Relaxed surfaces of Cd2HfO4 (P4122)

Miller indices refer to the conventional cell with roughly a = 6.5 Å, c = 9.2 Å. A slab's termination, or an adsorbate's site, needn't be the most stable one. Unless it was free, the lattice is the bulk crystal's, which may come from another functional.

A (001) slab (32 Cd, 16 Hf and 64 O atoms), relaxed in r2SCAN:
112
Lattice="9.3271 0 0 0 9.3271 0 0 0 33.1848" pbc="T T F"
Cd 2.983 8.472 8.233
O 5.786 8.454 8.394
O 1.386 3.829 8.471
O 0.946 7.863 8.492
O 5.527 3.063 8.553
Cd 3.494 3.582 8.554
O 3.187 6.209 8.586
Cd 8.053 8.172 8.604
O 7.904 1.089 8.786
O 3.698 1.031 8.85
Hf 5.927 1.118 8.858
Hf 1.192 5.786 8.869
O 8.475 5.89 8.907
Cd 0.063 2.431 9.582
Cd 4.866 7.003 9.792
O 5.617 1.142 10.82
Cd 5.814 3.534 10.806
O 1.013 5.834 10.836
O 1.394 1.162 10.873
Hf 3.417 1.227 10.914
O 3.548 3.249 10.919
Hf 8.126 5.834 10.906
Cd 1.019 8.277 10.892
O 6.095 5.741 10.951
O 8.158 7.882 10.98
O 3.466 8.367 11.048
O 8.201 3.698 11.072
Cd 2.354 4.61 12.133
Cd 6.995 9.309 12.136
O 3.489 0.946 12.983
O 8.179 5.595 13.011
Hf 3.457 8.124 13.131
Cd 1.134 1.131 13.212
O 8.22 1.416 13.19
O 6.088 3.513 13.164
Hf 8.136 3.464 13.151
Cd 5.808 5.759 13.241
O 3.555 6.084 13.172
O 1.409 8.206 13.188
O 0.947 3.487 13.381
O 5.587 8.15 13.362
Cd 4.65 2.315 14.3
Cd 9.31 6.975 14.312
O 3.675 8.178 15.238
O 8.349 3.51 15.254
O 3.207 3.555 15.402
Hf 5.807 8.145 15.447
O 7.86 8.212 15.403
Cd 8.169 1.144 15.483
O 1.098 1.432 15.515
Hf 1.151 3.479 15.465
Cd 3.489 5.821 15.478
O 5.751 6.094 15.514
O 5.786 0.955 15.635
O 1.121 5.618 15.653
Cd 7.016 4.666 16.595
Cd 2.352 9.325 16.589
O 1.123 3.709 17.55
O 5.784 8.372 17.532
Hf 5.815 1.185 17.719
O 5.761 3.231 17.67
Cd 3.506 3.52 17.702
Hf 1.143 5.845 17.738
O 1.087 7.896 17.671
Cd 8.152 8.17 17.707
O 7.87 1.109 17.782
O 3.196 5.779 17.782
O 3.686 1.153 17.931
O 8.338 5.813 17.947
Cd 9.314 2.348 18.885
Cd 4.646 7.016 18.873
O 5.611 1.177 19.804
O 0.924 5.84 19.822
Cd 1.144 8.232 19.944
O 1.424 1.15 20.021
Hf 3.472 1.2 20.034
O 3.556 3.247 19.995
Cd 5.798 3.533 19.972
O 6.072 5.785 19.997
O 8.219 7.907 20.013
Hf 8.121 5.867 20.054
O 8.152 3.717 20.202
O 3.515 8.396 20.174
Cd 2.332 4.682 21.049
Cd 7.018 0.053 21.052
O 3.537 0.965 22.112
O 8.13 5.624 22.137
O 3.494 6.109 22.205
O 1.432 8.249 22.234
O 8.212 1.415 22.265
Hf 8.081 3.436 22.271
O 6.058 3.502 22.312
Cd 5.683 5.714 22.293
Hf 3.463 8.157 22.279
O 5.676 8.157 22.349
Cd 1.151 1.13 22.378
O 0.953 3.522 22.364
Cd 0.202 6.987 23.393
Cd 4.727 2.232 23.602
Hf 1.263 3.546 24.327
O 8.361 3.633 24.335
O 3.811 8.101 24.278
Hf 5.856 8.205 24.316
O 3.24 3.575 24.399
Cd 8.157 1.082 24.631
O 0.863 1.6 24.632
Cd 3.39 5.819 24.581
O 7.85 7.782 24.599
O 6.05 0.834 24.714
O 5.61 6.127 24.693
O 1.123 5.536 24.79
Cd 7.647 5.519 24.951

A (001) slab (16 Cd, 8 Hf and 32 O atoms), relaxed in r2SCAN with the first 28 atoms held:
56
Lattice="6.5953 0 0 0 6.5953 0 0 0 32.237" pbc="T T F"
Cd 4.931 4.931 12.046
O 1.807 3.159 12.994
O 4.794 0.223 13.149
O 1.801 0.223 13.216
Cd 0 1.611 13.183
Hf 3.298 1.623 13.183
O 4.788 3.159 13.371
Cd 1.664 4.931 14.319
O 3.436 1.807 15.267
O 6.372 4.794 15.422
Cd 4.985 0 15.456
O 6.372 1.801 15.489
Hf 4.972 3.298 15.456
O 3.436 4.788 15.645
Cd 1.664 1.664 16.592
O 4.788 3.436 17.54
Cd 0 4.985 17.729
Hf 3.298 4.972 17.729
O 1.801 6.372 17.695
O 4.794 6.372 17.762
O 1.807 3.436 17.918
Cd 4.931 1.664 18.865
O 3.159 4.788 19.813
Cd 1.611 0 20.002
O 0.223 1.801 19.969
Hf 1.623 3.298 20.002
O 0.223 4.794 20.036
O 3.159 1.807 20.191
Cd 2.516 1.507 8.035
O 4.765 3.544 8.369
O 1.722 6.134 8.355
Cd 6.467 4.976 8.562
O 4.623 6.467 8.628
O 1.825 3.412 8.817
Hf 3.363 4.916 8.791
Cd 4.983 1.758 9.699
O 0.216 1.772 10.847
O 3.13 4.812 10.752
Hf 1.571 3.268 10.936
O 0.193 4.782 10.881
O 3.125 1.799 11.042
Cd 1.558 6.56 10.952
Cd 4.943 5.009 21.128
O 1.8 3.164 22.081
O 4.814 0.278 22.182
O 1.82 0.176 22.281
Hf 3.268 1.597 22.299
Cd 0.052 1.574 22.379
O 4.795 3.2 22.351
Cd 1.732 4.939 23.577
O 3.534 1.835 24.313
Hf 4.951 3.415 24.314
O 6.345 4.868 24.406
Cd 4.923 0.009 24.576
O 6.161 1.791 24.612
O 3.587 4.876 24.703

A (110) slab (24 Cd, 12 Hf and 48 O atoms), relaxed in r2SCAN:
84
Lattice="9.0924 0 0 0 9.3271 0 0 0 28.9907" pbc="T T F"
Cd 1.847 6.427 8.266
O 0.256 1.179 8.541
O 4.035 6.231 8.485
O 6.489 7.96 8.537
O 2.226 3.25 8.588
Cd 9.044 3.357 8.646
Cd 6.742 5.868 8.644
O 2.39 8.466 8.622
O 4.279 0.867 8.732
Hf 2.234 1.263 8.888
O 6.855 3.775 8.93
O 0.02 5.651 8.893
Hf 4.538 8.196 8.901
Cd 7.939 9.274 9.607
Cd 3.49 4.521 9.808
O 2.279 1.172 10.861
Hf 6.829 3.465 10.913
O 4.507 8.169 10.865
Cd 4.61 1.158 11.022
O 6.882 1.419 10.976
Hf 9.06 5.813 10.99
O 9.037 7.872 11.002
O 8.894 3.7 11.055
O 7.006 5.638 11.05
Cd 2.195 8.236 11.076
O 4.755 3.51 11.216
O 2.083 5.807 11.157
Cd 1.099 2.407 12.24
Cd 5.732 6.951 12.246
O 6.65 3.506 13.11
O 0.199 5.802 13.107
Cd 6.854 1.144 13.258
O 4.547 1.431 13.289
O 2.492 3.709 13.321
O 4.367 5.615 13.322
Hf 2.292 5.831 13.302
O 2.291 7.888 13.302
Cd 9.068 8.163 13.284
Hf 4.58 3.48 13.356
O 0.042 1.085 13.593
O 6.796 8.236 13.629
Cd 3.412 0.01 14.514
Cd 7.958 4.654 14.477
O 4.588 3.578 15.397
O 2.249 5.755 15.361
Hf 0.034 1.183 15.634
O 7.038 0.955 15.67
O 0.001 3.233 15.702
Cd 2.308 3.52 15.732
Cd 4.521 5.828 15.707
O 6.837 6.103 15.688
Hf 6.838 8.159 15.689
O 8.913 8.375 15.668
O 2.104 1.157 15.881
O 4.745 8.189 15.884
Cd 1.186 7.039 16.745
Cd 5.646 2.256 16.75
O 0.209 1.154 17.774
O 6.629 8.183 17.833
O 4.348 0.964 17.936
Cd 6.741 5.754 17.914
O 2.46 8.353 17.941
O 2.336 3.244 18.015
Cd 0.064 3.505 17.969
O 4.49 6.119 17.989
Hf 4.514 8.178 18
Hf 2.283 1.199 18.077
O 6.825 3.491 18.13
O 9.053 5.822 18.125
Cd 8.036 0.142 19.183
Cd 3.393 4.717 19.384
O 2.309 0.889 20.061
Hf 6.78 3.4 20.103
Hf 9.084 5.795 20.089
O 4.566 8.339 20.097
Cd 4.497 1.307 20.344
O 8.825 3.796 20.258
Cd 2.195 8.123 20.347
O 6.772 1.414 20.402
O 4.802 3.484 20.45
O 6.936 5.525 20.369
O 1.942 6.031 20.453
O 8.581 7.76 20.506
Cd 6.393 7.564 20.725

A (100) slab (32 Cd, 16 Hf and 64 O atoms), relaxed in r2SCAN with the first 44 atoms held:
112
Lattice="9.0924 0 0 0 13.1905 0 0 0 28.1905" pbc="T T F"
O 4.58 0.223 12.518
O 4.357 3.159 12.511
O 0.189 3.436 12.511
O 9.059 6.372 12.518
O 4.58 6.819 12.518
O 4.357 9.754 12.511
O 0.189 10.032 12.511
O 9.059 12.967 12.518
Cd 2.273 0 12.708
Cd 7.956 1.664 12.654
Hf 2.273 3.298 12.696
Cd 5.683 4.931 12.654
Cd 2.273 6.595 12.708
Cd 7.956 8.259 12.654
Hf 2.273 9.893 12.696
Cd 5.683 11.526 12.654
O 2.24 1.801 14.095
O 2.307 4.794 14.095
O 2.24 8.396 14.095
O 2.307 11.39 14.095
Cd 4.546 1.611 14.319
Cd 0 4.985 14.319
Cd 4.546 8.206 14.319
Cd 0 11.58 14.319
O 6.853 1.801 14.542
O 6.786 4.794 14.542
O 6.853 8.396 14.542
O 6.786 11.39 14.542
Cd 6.819 0 15.929
Hf 6.819 3.298 15.942
Cd 6.819 6.595 15.929
Hf 6.819 9.893 15.942
Cd 1.137 1.664 15.983
Cd 3.41 4.931 15.983
Cd 1.137 8.259 15.983
Cd 3.41 11.526 15.983
O 4.513 0.223 16.12
O 4.735 3.159 16.126
O 8.904 3.436 16.126
O 0.033 6.372 16.12
O 4.513 6.819 16.12
O 4.735 9.754 16.126
O 8.904 10.032 16.126
O 0.033 12.967 16.12
O 6.34 1.872 7.931
Cd 4.145 2.125 7.916
Cd 0.405 4.474 7.919
O 7.302 4.722 7.932
O 6.337 8.468 7.932
Cd 4.141 8.716 7.919
Cd 0.401 11.066 7.916
O 7.298 11.318 7.931
O 2.276 3.3 8.093
O 2.27 9.89 8.093
Cd 6.819 0 8.968
Cd 6.819 6.595 8.971
Hf 6.822 3.297 9.292
Hf 6.817 9.894 9.292
O 4.238 0.364 9.39
O 0.305 6.234 9.392
O 4.241 6.957 9.392
O 0.308 12.827 9.39
Cd 1.218 1.632 9.472
Cd 3.333 4.962 9.474
Cd 1.213 8.229 9.474
Cd 3.328 11.559 9.472
O 8.858 3.246 9.732
O 4.785 3.348 9.732
O 8.854 9.843 9.732
O 4.78 9.945 9.732
O 6.65 1.699 10.814
O 6.99 4.893 10.814
O 6.649 8.297 10.814
O 6.988 11.491 10.814
Hf 4.6 1.617 11.033
Hf 9.039 4.977 11.035
Hf 4.599 8.213 11.035
Hf 9.039 11.573 11.033
O 2.491 1.8 11.212
O 2.056 4.794 11.211
O 2.49 8.397 11.211
O 2.055 11.39 11.212
O 6.621 1.767 17.483
O 7.018 4.767 17.495
O 6.621 8.424 17.495
O 7.018 11.423 17.483
Hf 4.543 1.631 17.684
O 2.112 4.927 17.725
Hf 0.001 5.06 17.739
Hf 4.545 8.131 17.739
O 2.434 8.264 17.725
Hf 0.003 11.56 17.684
O 2.447 1.827 17.813
O 2.099 11.364 17.813
Cd 8.355 1.678 18.712
Cd 5.283 11.512 18.712
O 4.408 3.167 19.011
Cd 5.443 5.01 18.964
Cd 8.195 8.181 18.964
O 0.138 10.024 19.011
Cd 2.273 0 19.129
O 4.401 0.183 19.135
O 0.336 3.43 19.057
Hf 2.379 3.608 19.137
Hf 2.167 9.583 19.137
O 4.21 9.76 19.057
O 0.145 13.008 19.135
O 9.023 6.325 19.217
O 4.615 6.865 19.217
Cd 2.273 6.595 20.503
O 2.595 4.616 20.74
O 1.951 8.575 20.74

A (103) slab (32 Cd, 16 Hf and 64 O atoms), relaxed in r2SCAN with the first 44 atoms held:
112
Lattice="6.5953 0 0 0 21.775 0 0 0 25.8916" pbc="T T F"
Cd 0 1.384 11.04
Hf 3.298 1.373 11.045
Hf 1.623 6.793 11.056
Cd 0 12.202 11.072
Hf 3.298 12.213 11.067
Cd 4.985 17.681 11.056
Cd 4.931 8.752 11.407
Cd 1.664 19.667 11.394
O 4.788 21.673 11.515
O 4.794 10.928 11.621
O 0.223 5.419 11.65
O 1.801 10.956 11.682
O 3.159 5.518 11.85
O 6.372 16.03 11.778
O 1.807 0.056 11.858
O 3.436 16.117 11.982
Cd 1.611 3.797 12.433
Hf 4.972 14.684 12.433
O 3.436 13.251 12.884
O 3.159 2.076 13.016
O 1.807 7.537 13.008
O 6.372 13.338 13.088
O 0.223 2.174 13.215
O 1.801 18.413 13.184
O 4.794 18.441 13.245
O 4.788 7.695 13.351
Cd 1.664 9.701 13.472
Cd 4.931 20.616 13.459
Hf 1.623 0.8 13.81
Cd 0 6.209 13.826
Hf 3.298 6.221 13.821
Cd 4.985 11.688 13.81
Cd 0 17.166 13.794
Hf 3.298 17.155 13.799
Cd 1.664 13.674 14.148
Cd 4.931 2.759 14.161
O 4.788 15.681 14.269
O 4.794 4.935 14.375
O 1.801 4.963 14.435
O 0.223 21.201 14.404
O 6.372 10.037 14.531
O 1.807 15.838 14.612
O 3.159 21.3 14.604
O 3.436 10.124 14.736
O 0.017 3.029 7.424
O 1.802 19.409 7.498
O 3.257 13.761 7.588
O 1.754 8.303 7.735
O 4.76 8.796 7.913
O 4.843 19.642 7.952
O 0.342 14.571 8.146
Cd 6.524 7.359 8.229
Cd 4.895 10.9 8.246
Cd 1.771 21.397 8.2
Cd 5.145 1.949 8.3
Cd 0.038 18.147 8.266
Hf 1.615 13.184 8.41
Hf 3.414 7.461 8.473
Cd 4.867 14.771 8.474
Hf 3.254 18.374 8.461
O 4.868 6.032 8.704
Cd 1.146 4.015 8.789
O 0.255 11.566 8.756
O 4.766 16.987 8.787
O 6.524 0.225 9.08
O 3.584 0.483 9.104
O 1.946 5.944 9.214
O 3.055 11.46 9.176
O 1.815 17.21 9.168
Cd 1.501 9.826 9.436
Hf 5.094 20.686 9.635
O 3.448 19.373 10.196
O 3.153 8.106 10.341
O 1.825 13.562 10.404
O 6.366 19.329 10.427
O 1.805 2.637 10.469
O 4.792 2.689 10.536
O 0.253 8.207 10.5
Cd 4.893 4.879 10.55
Cd 1.6 15.718 10.596
O 4.801 13.662 10.654
Hf 5.022 8.645 15.201
Cd 1.661 19.626 15.184
O 3.461 7.28 15.69
O 1.765 1.565 15.787
O 3.171 17.807 15.82
O 6.368 7.294 15.94
O 1.804 12.409 16.015
O 0.268 17.932 16.024
O 4.815 1.743 16.078
Cd 1.474 3.708 16.24
O 4.762 12.464 16.33
Cd 4.867 14.723 16.296
Cd 4.987 18.803 16.45
Cd 6.526 0.181 16.535
Hf 3.323 10.989 16.492
Hf 1.643 16.513 16.468
Cd 5.028 5.598 16.562
Cd 1.67 8.027 16.588
Cd 6.586 11.117 16.597
Hf 3.198 0.196 16.749
O 4.797 9.699 16.971
O 4.773 20.759 17.047
O 0.22 15.225 17.146
O 1.687 20.784 17.127
O 3.349 4.299 17.256
O 1.778 10.018 17.376
O 3.071 15.384 17.42
O 6.285 3.951 17.488
Cd 1.704 13.77 17.632
Hf 4.579 2.877 17.664
O 3.553 1.372 18.37
